Relaxed crystal structures

Li5TaS4Br2 (Amm2), relaxed in r2SCAN:
{"group": "Amm2", "cell": {"a": 7.47, "b": 10.912, "c": 6.274}, "sites": [["Li", "2a", 0, 0, 0], ["Li", "8f", 0.259, 0.1914, 0.4759], ["Ta", "2b", 0.5, 0, 0.0245], ["S", "4c", 0.2563, 0, 0.2432], ["S", "4e", 0.5, 0.1687, 0.8091], ["Br", "4d", 0, 0.1754, 0.7461]]}

LiSiAsSe (P3m1), relaxed in r2SCAN:
{"group": "P3m1", "cell": {"a": 3.853, "c": 6.811}, "sites": [["As", "1c", "2/3", "1/3", 0], ["Si", "1b", "1/3", "2/3", 0.1502], ["Se", "1b", "1/3", "2/3", 0.4743], ["Li", "1c", "2/3", "1/3", 0.6071]]}

LiSiAsS (P3m1), relaxed in r2SCAN:
{"group": "P3m1", "cell": {"a": 3.79, "c": 6.605}, "sites": [["As", "1c", "2/3", "1/3", 0], ["Si", "1b", "1/3", "2/3", 0.1571], ["S", "1b", "1/3", "2/3", 0.4715], ["Li", "1c", "2/3", "1/3", 0.5906]]}

Li2HgSiTe4 (I-4), relaxed in r2SCAN:
{"group": "I-4", "cell": {"a": 6.427, "c": 12.052}, "sites": [["Si", "2a", 0, 0, 0], ["Li", "2b", 0, 0, 0.5], ["Hg", "2c", 0, 0.5, 0.25], ["Li", "2d", 0, 0.5, 0.75], ["Te", "8g", 0.2371, 0.2226, 0.1173]]}

Li2HgSiTe4 (I-42m), relaxed in r2SCAN:
{"group": "I-42m", "cell": {"a": 6.231, "c": 12.608}, "sites": [["Si", "2a", 0, 0, 0], ["Hg", "2b", 0, 0, 0.5], ["Li", "4d", 0, 0.5, 0.25], ["Te", "8i", 0.2253, 0.2253, 0.1237]]}

Li2ZnSnTe4 (I-4), relaxed in r2SCAN:
{"group": "I-4", "cell": {"a": 6.431, "c": 12.219}, "sites": [["Sn", "2a", 0, 0, 0], ["Li", "2b", 0, 0, 0.5], ["Zn", "2c", 0, 0.5, 0.25], ["Li", "2d", 0, 0.5, 0.75], ["Te", "8g", 0.2424, 0.2558, 0.1309]]}

Li2InBTe4 (I-4), relaxed in r2SCAN:
{"group": "I-4", "cell": {"a": 6.325, "c": 11.407}, "sites": [["B", "2a", 0, 0, 0], ["Li", "2b", 0, 0, 0.5], ["In", "2c", 0, 0.5, 0.25], ["Li", "2d", 0, 0.5, 0.75], ["Te", "8g", 0.2203, 0.2072, 0.1105]]}
